Relaxed structures from a DFT study of Al on Si's site at the 90° Shockley partial in Si (Fd-3m)

They can include metastable forms and reference structures, such as a clean host or a free molecule. Learned potentials proposed many of the starting structures, and made any amorphous part.

The defect in the dipole's cell (AlSi575, charge -1), relaxed in r2SCAN:
576
Lattice="18.8602 -18.9094 0.0129 21.0645 18.9094 -0.0214 0 0 15.3992" pbc="T T T"
Si 19.64 -16.15 0.019
Si 21.828 -15.347 0.019
Si 15.071 -12.997 0.015
Si 21.739 -12.99 0.014
Si 17.292 -12.203 0.017
Si 23.924 -12.159 0.012
Si 10.549 -9.865 0.017
Si 17.263 -9.837 0.013
Si 23.902 -9.817 0.008
Si 19.488 -9.052 0.012
Si 19.521 -6.691 0.012
Si 8.259 -5.884 0.01
Si 15.071 -5.897 0.005
Si 21.749 -5.902 0.007
Si 28.343 -5.925 0.017
Si 28.374 -3.577 0.047
Si 34.827 -3.633 -0.005
Si 15.169 -3.531 0.003
Si 21.841 -3.542 0.018
Si 3.68 -2.757 0.02
Si 17.442 -2.757 0.004
Si 24.07 -2.754 0.004
Si 17.741 -0.407 0.012
Si 1.081 0.397 0.03
Si 20.261 2.747 0.005
Si 34.014 2.704 0.015
Si 7.34 2.79 0.002
Si 13.745 2.892 0.016
Si 29.33 3.437 0.049
Si 22.511 3.544 0.004
Si 36.223 3.547 0.006
Si 15.954 3.605 0.006
Si 29.36 5.832 0.023
Si 16.015 5.94 0.009
Si 22.617 5.902 0.003
Si 31.609 6.644 0
Si 18.226 6.711 0.003
Si 24.861 6.68 0.006
Si 11.648 9.048 -0.002
Si 24.891 9.047 0.003
Si 18.246 9.057 0.005
Si 13.849 9.827 0.027
Si 20.455 9.85 -0.002
Si 27.127 9.829 0.014
Si 20.421 12.206 -0.003
Si 27.103 12.205 0.001
Si 16.02 12.941 -0.008
Si 22.629 12.996 -0.005
Si 22.537 15.355 -0.007
Si 18.118 16.134 -0.002
Si 3.347 -0.398 0.082
Si 7.63 0.428 0.071
Si 13.823 12.161 0.054
Si 30.594 -2.854 0.153
Si 13.35 0.61 0.262
Si 31.133 -0.61 0.659
Si 11.136 0.615 1.254
Si 33.338 -0.606 1.661
Si 11.719 -3.425 1.805
Si 10.579 2.866 1.76
Si 16.324 -16.146 1.943
Si 18.524 -15.345 1.945
Si 18.424 -12.988 1.939
Si 25.026 -12.958 1.923
Si 13.896 -12.256 1.939
Si 20.631 -12.197 1.937
Si 13.893 -9.864 1.93
Si 20.6 -9.84 1.933
Si 27.188 -9.817 1.906
Si 16.132 -9.063 1.94
Si 29.408 -9.095 1.926
Si 9.431 -9.041 1.943
Si 22.808 -9.04 1.934
Si 29.398 -6.774 1.929
Si 16.167 -6.687 1.941
Si 22.838 -6.689 1.932
Si 9.435 -6.637 1.931
Si 18.414 -5.908 1.938
Si 25.053 -5.906 1.924
Si 11.687 -5.824 1.869
Si 25.141 -3.553 1.925
Si 4.836 -3.533 1.949
Si 18.511 -3.543 1.944
Si 33.75 -2.896 1.929
Si 20.759 -2.752 1.935
Si 14.056 -2.703 1.907
Si 21.046 -0.4 1.913
Si 27.609 -0.426 1.878
Si 23.32 0.389 1.86
Si 37.709 0.402 1.916
Si 23.62 2.74 1.918
Si 4.076 2.762 1.934
Si 16.968 2.755 1.936
Si 32.73 3.384 1.931
Si 19.194 3.546 1.932
Si 25.912 3.499 1.917
Si 6.227 3.609 1.905
Si 12.715 3.724 1.924
Si 32.72 5.799 1.921
Si 19.297 5.901 1.928
Si 25.985 5.874 1.923
Si 12.738 6.029 1.935
Si 14.951 6.739 1.936
Si 21.521 6.699 1.927
Si 8.344 6.77 1.862
Si 28.266 9.031 1.939
Si 14.954 9.067 1.946
Si 21.554 9.059 1.926
Si 17.153 9.847 1.931
Si 23.779 9.85 1.924
Si 17.117 12.191 1.929
Si 23.755 12.214 1.923
Si 19.31 12.989 1.924
Si 25.979 13.01 1.926
Si 19.221 15.34 1.921
Si 21.403 16.144 1.92
Si 21.082 18.502 1.928
Si 31.592 -6.009 2.02
Si 27.362 -2.786 1.97
Si 7.059 -2.705 1.956
Si 14.531 -0.376 2.008
Si 4.479 0.415 2.001
Si 16.748 0.4 1.959
Si 30.381 2.645 2.032
Si 28.249 6.632 1.961
Si 31.573 -3.682 2.087
Si 6.793 -0.339 2.107
Si 29.807 0.337 2.323
Si 11.235 -0.343 3.462
Si 34.249 0.333 3.679
Si 9.469 3.684 3.695
Si 26.092 -9.066 3.839
Si 12.775 -9.033 3.847
Si 26.095 -6.738 3.85
Si 12.792 -6.633 3.825
Si 24.075 -2.76 3.846
Si 10.659 -2.649 3.754
Si 24.294 -0.404 3.821
Si 36.564 -0.417 3.786
Si 1.104 0.406 3.847
Si 26.513 0.372 3.77
Si 33.984 2.701 3.829
Si 13.689 2.775 3.827
Si 22.523 3.542 3.843
Si 36.208 3.53 3.837
Si 22.627 5.907 3.846
Si 9.451 6.009 3.764
Si 24.872 6.694 3.841
Si 24.907 9.067 3.845
Si 20.414 12.195 3.849
Si 27.146 12.254 3.847
Si 22.621 12.986 3.847
Si 22.526 15.343 3.842
Si 18.109 16.145 3.839
Si 19.648 -16.145 3.87
Si 21.833 -15.341 3.871
Si 15.064 -13.013 3.859
Si 21.736 -12.99 3.863
Si 17.288 -12.214 3.862
Si 23.928 -12.192 3.858
Si 10.546 -9.872 3.864
Si 17.264 -9.849 3.859
Si 23.893 -9.848 3.855
Si 19.489 -9.06 3.858
Si 19.522 -6.7 3.857
Si 28.311 -6.039 3.855
Si 15.053 -5.872 3.864
Si 21.747 -5.904 3.855
Si 8.322 -5.803 3.864
Si 28.329 -3.73 3.865
Si 34.817 -3.61 3.881
Si 15.122 -3.494 3.87
Si 21.847 -3.548 3.851
Si 8.311 -3.388 3.854
Si 3.66 -2.765 3.865
Si 17.412 -2.743 3.866
Si 3.336 -0.405 3.871
Si 17.722 -0.394 3.921
Si 13.433 0.419 3.901
Si 19.994 0.397 3.87
Si 20.272 2.749 3.854
Si 26.982 2.702 3.875
Si 7.296 2.893 3.857
Si 15.904 3.552 3.857
Si 29.354 5.821 3.916
Si 15.994 5.905 3.859
Si 31.606 6.633 3.855
Si 18.209 6.687 3.852
Si 11.644 6.773 3.853
Si 18.238 9.038 3.851
Si 11.638 9.093 3.86
Si 13.856 9.818 3.878
Si 20.446 9.839 3.852
Si 27.149 9.863 3.855
Si 13.838 12.142 3.911
Si 16.018 12.956 3.863
Si 30.465 -2.871 4.027
Si 29.321 3.421 3.98
Si 7.704 0.603 4.124
Si 29.904 -0.619 4.53
Si 9.908 0.606 5.123
Si 27.688 -0.613 5.518
Si 10.446 2.85 5.628
Si 11.709 -3.435 5.74
Si 33.411 -0.432 5.715
Si 37.695 0.394 5.705
Si 8.358 6.75 5.715
Si 21.102 18.51 5.743
Si 16.298 -16.156 5.787
Si 18.506 -15.357 5.793
Si 18.413 -12.998 5.79
Si 25.024 -12.942 5.796
Si 13.939 -12.209 5.784
Si 20.622 -12.207 5.789
Si 20.589 -9.851 5.786
Si 13.915 -9.833 5.771
Si 27.196 -9.825 5.761
Si 22.797 -9.058 5.78
Si 29.402 -9.063 5.795
Si 9.429 -9.047 5.79
Si 16.15 -9.049 5.782
Si 16.181 -6.682 5.778
Si 22.819 -6.711 5.782
Si 29.393 -6.739 5.809
Si 9.434 -6.646 5.786
Si 31.6 -5.999 5.846
Si 18.425 -5.906 5.781
Si 25.03 -5.941 5.777
Si 11.681 -5.833 5.764
Si 4.82 -3.551 5.782
Si 25.088 -3.604 5.777
Si 18.525 -3.547 5.776
Si 27.302 -2.899 5.76
Si 20.772 -2.751 5.774
Si 33.704 -2.796 5.785
Si 7.029 -2.708 5.772
Si 14.016 -2.698 5.82
Si 21.063 -0.401 5.787
Si 4.319 0.409 5.823
Si 16.59 0.406 5.846
Si 23.302 0.404 5.769
Si 16.956 2.749 5.785
Si 4.08 2.773 5.784
Si 23.599 2.755 5.778
Si 19.19 3.539 5.777
Si 25.869 3.542 5.773
Si 32.855 3.504 5.787
Si 6.236 3.631 5.801
Si 12.661 3.577 5.752
Si 12.706 5.92 5.758
Si 19.295 5.898 5.777
Si 25.968 5.904 5.774
Si 32.782 5.878 5.775
Si 14.916 6.695 5.784
Si 21.523 6.689 5.774
Si 28.227 6.667 5.809
Si 14.936 9.036 5.799
Si 21.554 9.05 5.774
Si 28.257 9.052 5.787
Si 17.145 9.816 5.776
Si 23.779 9.837 5.773
Si 17.12 12.158 5.773
Si 23.75 12.201 5.77
Si 19.305 12.988 5.771
Si 25.972 12.994 5.771
Si 19.223 15.346 5.763
Si 21.409 16.148 5.765
Si 31.576 -3.676 5.904
Si 6.527 -0.374 5.884
Si 14.267 -0.337 5.947
Si 30.632 2.676 5.889
Si 31.225 0.366 6.18
Si 9.814 -0.374 7.309
Si 26.769 0.357 7.522
Si 10.408 -2.682 7.597
Si 24.451 -0.41 7.635
Si 34.512 0.367 7.605
Si 9.465 3.675 7.587
Si 9.443 5.997 7.641
Si 19.64 -16.15 7.719
Si 21.828 -15.347 7.719
Si 15.07 -12.998 7.715
Si 21.739 -12.99 7.714
Si 17.291 -12.203 7.717
Si 23.924 -12.159 7.712
Si 10.549 -9.865 7.717
Si 17.263 -9.838 7.712
Si 23.902 -9.817 7.709
Si 12.785 -9.053 7.698
Si 19.488 -9.052 7.711
Si 26.109 -9.034 7.687
Si 12.815 -6.668 7.675
Si 19.521 -6.692 7.711
Si 26.131 -6.693 7.703
Si 8.259 -5.883 7.71
Si 15.071 -5.898 7.706
Si 21.749 -5.902 7.709
Si 28.342 -5.923 7.731
Si 28.37 -3.573 7.722
Si 34.823 -3.634 7.677
Si 8.185 -3.51 7.699
Si 15.169 -3.532 7.705
Si 21.841 -3.542 7.699
Si 3.68 -2.757 7.72
Si 17.442 -2.757 7.705
Si 24.07 -2.754 7.694
Si 17.741 -0.407 7.713
Si 36.723 -0.412 7.663
Si 1.081 0.397 7.73
Si 19.98 0.397 7.694
Si 20.261 2.747 7.705
Si 27.019 2.71 7.654
Si 34.013 2.703 7.715
Si 7.34 2.79 7.701
Si 13.745 2.892 7.716
Si 29.331 3.435 7.745
Si 22.511 3.544 7.705
Si 36.222 3.546 7.705
Si 15.954 3.605 7.707
Si 29.361 5.83 7.72
Si 16.015 5.94 7.709
Si 22.617 5.902 7.703
Si 31.608 6.643 7.699
Si 11.651 6.729 7.676
Si 18.226 6.711 7.703
Si 24.861 6.68 7.706
Si 11.649 9.046 7.682
Si 24.891 9.047 7.704
Si 18.246 9.057 7.705
Si 13.848 9.827 7.724
Si 20.455 9.85 7.699
Si 27.127 9.829 7.715
Si 20.42 12.206 7.697
Si 27.103 12.204 7.702
Si 16.019 12.94 7.688
Si 22.629 12.996 7.696
Si 22.537 15.355 7.693
Si 18.114 16.134 7.684
Si 3.347 -0.398 7.781
Si 7.63 0.428 7.771
Si 13.822 12.162 7.763
Si 30.592 -2.858 7.864
Si 13.35 0.61 7.963
Si 31.129 -0.613 8.367
Si 11.136 0.616 8.954
Si 33.336 -0.614 9.364
Si 11.72 -3.425 9.506
Si 10.579 2.867 9.46
Si 16.322 -16.148 9.642
Si 18.522 -15.346 9.644
Si 18.423 -12.989 9.638
Si 25.024 -12.96 9.622
Si 13.895 -12.256 9.638
Si 20.63 -12.197 9.637
Si 13.894 -9.864 9.63
Si 20.6 -9.84 9.632
Si 27.189 -9.818 9.608
Si 16.133 -9.063 9.639
Si 29.414 -9.11 9.611
Si 9.431 -9.042 9.643
Si 22.808 -9.039 9.635
Si 29.4 -6.799 9.633
Si 16.169 -6.687 9.641
Si 22.845 -6.686 9.632
Si 9.435 -6.637 9.63
Si 18.416 -5.908 9.638
Si 25.06 -5.898 9.631
Si 11.687 -5.824 9.569
Si 4.834 -3.534 9.649
Si 18.521 -3.543 9.64
Si 25.143 -3.541 9.609
Si 33.761 -2.904 9.614
Si 20.773 -2.754 9.631
Si 14.058 -2.702 9.608
Si 27.339 -2.744 9.612
Si 21.05 -0.401 9.612
Si 27.594 -0.407 9.555
Si 23.323 0.388 9.563
Si 37.706 0.401 9.616
Si 23.623 2.738 9.617
Si 4.075 2.76 9.634
Si 16.968 2.755 9.636
Si 32.727 3.383 9.631
Si 19.195 3.546 9.633
Si 25.916 3.49 9.614
Si 6.226 3.607 9.605
Si 12.713 3.728 9.621
Si 32.72 5.798 9.621
Si 19.297 5.901 9.629
Si 25.987 5.867 9.62
Si 12.735 6.035 9.631
Si 14.949 6.74 9.634
Si 21.521 6.698 9.628
Si 8.342 6.769 9.561
Si 28.266 9.028 9.638
Si 14.951 9.068 9.646
Si 21.554 9.058 9.627
Si 17.151 9.849 9.629
Si 23.779 9.847 9.626
Si 17.114 12.192 9.628
Si 23.754 12.212 9.624
Si 19.307 12.989 9.623
Si 25.978 13.009 9.627
Si 19.211 15.339 9.615
Si 21.396 16.142 9.616
Si 21.078 18.501 9.626
Si 31.584 -6.004 9.724
Si 7.057 -2.706 9.657
Si 14.531 -0.375 9.709
Si 4.478 0.413 9.701
Si 16.749 0.4 9.661
Si 30.378 2.641 9.73
Si 28.25 6.629 9.66
Si 31.588 -3.676 9.796
Si 6.792 -0.339 9.807
Si 29.796 0.337 10.023
Si 11.234 -0.342 11.162
Si 34.246 0.33 11.38
Si 9.468 3.685 11.395
Si 26.074 -9.08 11.539
Si 12.776 -9.032 11.547
Si 26.096 -6.761 11.549
Si 12.793 -6.633 11.525
Si 24.089 -2.761 11.546
Si 10.659 -2.649 11.453
Si 24.301 -0.406 11.523
Si 36.561 -0.419 11.486
Si 1.1 0.402 11.546
Si 26.52 0.365 11.474
Si 33.982 2.698 11.529
Si 13.686 2.781 11.527
Si 22.527 3.539 11.544
Si 36.206 3.529 11.536
Si 22.629 5.903 11.547
Si 9.45 6.009 11.464
Si 24.876 6.684 11.543
Si 24.909 9.06 11.545
Si 20.411 12.195 11.548
Si 27.146 12.252 11.547
Si 22.618 12.986 11.546
Si 22.519 15.342 11.541
Si 18.106 16.143 11.539
Si 19.644 -16.15 11.569
Si 21.828 -15.347 11.57
Si 15.064 -13.013 11.558
Si 21.73 -12.998 11.562
Si 17.287 -12.215 11.561
Si 23.92 -12.204 11.557
Si 10.547 -9.872 11.563
Si 23.883 -9.865 11.555
Si 17.265 -9.849 11.559
Si 19.49 -9.06 11.558
Si 19.527 -6.7 11.556
Si 28.31 -6.108 11.552
Si 15.056 -5.871 11.564
Si 21.752 -5.903 11.555
Si 8.322 -5.804 11.564
Al 28.336 -3.741 11.554
Si 34.814 -3.61 11.581
Si 15.129 -3.494 11.569
Si 21.86 -3.548 11.551
Si 8.311 -3.389 11.554
Si 3.655 -2.767 11.564
Si 17.422 -2.744 11.566
Si 3.333 -0.406 11.57
Si 17.726 -0.394 11.621
Si 13.432 0.424 11.6
Si 19.999 0.394 11.571
Si 20.275 2.747 11.554
Si 26.984 2.694 11.577
Si 7.295 2.893 11.556
Si 15.903 3.554 11.557
Si 29.355 5.819 11.615
Si 15.992 5.906 11.559
Si 31.607 6.633 11.554
Si 18.208 6.689 11.552
Si 11.643 6.774 11.552
Si 18.235 9.039 11.55
Si 11.636 9.093 11.559
Si 13.853 9.82 11.578
Si 20.443 9.839 11.551
Si 27.149 9.86 11.554
Si 13.835 12.143 11.611
Si 16.015 12.957 11.563
Si 30.532 -2.841 11.73
Si 29.321 3.42 11.68
Si 7.704 0.603 11.823
Si 29.917 -0.624 12.231
Si 9.907 0.607 12.823
Si 27.693 -0.623 13.228
Si 10.445 2.851 13.327
Si 11.71 -3.435 13.438
Si 33.409 -0.436 13.417
Si 37.694 0.393 13.405
Si 8.357 6.75 13.415
Si 21.1 18.509 13.444
Si 16.297 -16.157 13.487
Si 18.505 -15.358 13.493
Si 18.412 -12.999 13.49
Si 25.023 -12.945 13.496
Si 13.94 -12.207 13.484
Si 20.621 -12.208 13.488
Si 20.589 -9.852 13.487
Si 13.916 -9.831 13.47
Si 27.196 -9.827 13.458
Si 22.796 -9.059 13.479
Si 29.408 -9.076 13.508
Si 9.429 -9.048 13.489
Si 16.152 -9.048 13.481
Si 29.395 -6.762 13.5
Si 16.183 -6.681 13.478
Si 22.826 -6.711 13.481
Si 9.434 -6.647 13.485
Si 31.594 -5.994 13.543
Si 18.428 -5.906 13.48
Si 25.035 -5.935 13.47
Si 11.681 -5.833 13.463
Si 4.818 -3.551 13.48
Si 25.088 -3.596 13.493
Si 18.535 -3.547 13.478
Si 27.282 -2.885 13.519
Si 20.786 -2.753 13.478
Si 33.721 -2.798 13.502
Si 7.027 -2.709 13.47
Si 14.018 -2.697 13.517
Si 21.069 -0.403 13.489
Si 4.317 0.407 13.522
Si 16.591 0.406 13.544
Si 23.308 0.401 13.47
Si 16.956 2.749 13.483
Si 4.079 2.771 13.483
Si 23.602 2.751 13.479
Si 19.191 3.539 13.475
Si 25.876 3.528 13.481
Si 32.857 3.508 13.487
Si 6.235 3.63 13.5
Si 12.659 3.582 13.454
Si 12.703 5.927 13.462
Si 19.295 5.898 13.476
Si 25.971 5.894 13.479
Si 32.785 5.881 13.475
Si 14.915 6.697 13.484
Si 21.523 6.688 13.472
Si 28.228 6.665 13.509
Si 14.934 9.037 13.499
Si 21.554 9.049 13.473
Si 28.257 9.05 13.487
Si 17.142 9.817 13.477
Si 23.779 9.835 13.471
Si 17.118 12.159 13.473
Si 23.749 12.2 13.468
Si 19.303 12.988 13.472
Si 25.971 12.994 13.47
Si 19.216 15.345 13.467
Si 21.403 16.146 13.467
Si 31.599 -3.669 13.599
Si 6.526 -0.374 13.583
Si 14.268 -0.336 13.646
Si 30.634 2.684 13.593
Si 31.225 0.38 13.877
Si 9.814 -0.374 15.008
Si 26.782 0.341 15.229
Si 10.408 -2.682 15.295
Si 24.458 -0.412 15.338
Si 34.515 0.369 15.301
Si 9.465 3.675 15.288
Si 9.442 5.997 15.341
Si 12.785 -9.053 15.397
Si 26.109 -9.034 15.383
Si 12.815 -6.668 15.374
Si 26.131 -6.694 15.396
Si 8.185 -3.51 15.397
Si 36.725 -0.412 15.365
Si 19.98 0.397 15.392
Si 27.022 2.7 15.373
Si 11.651 6.729 15.388
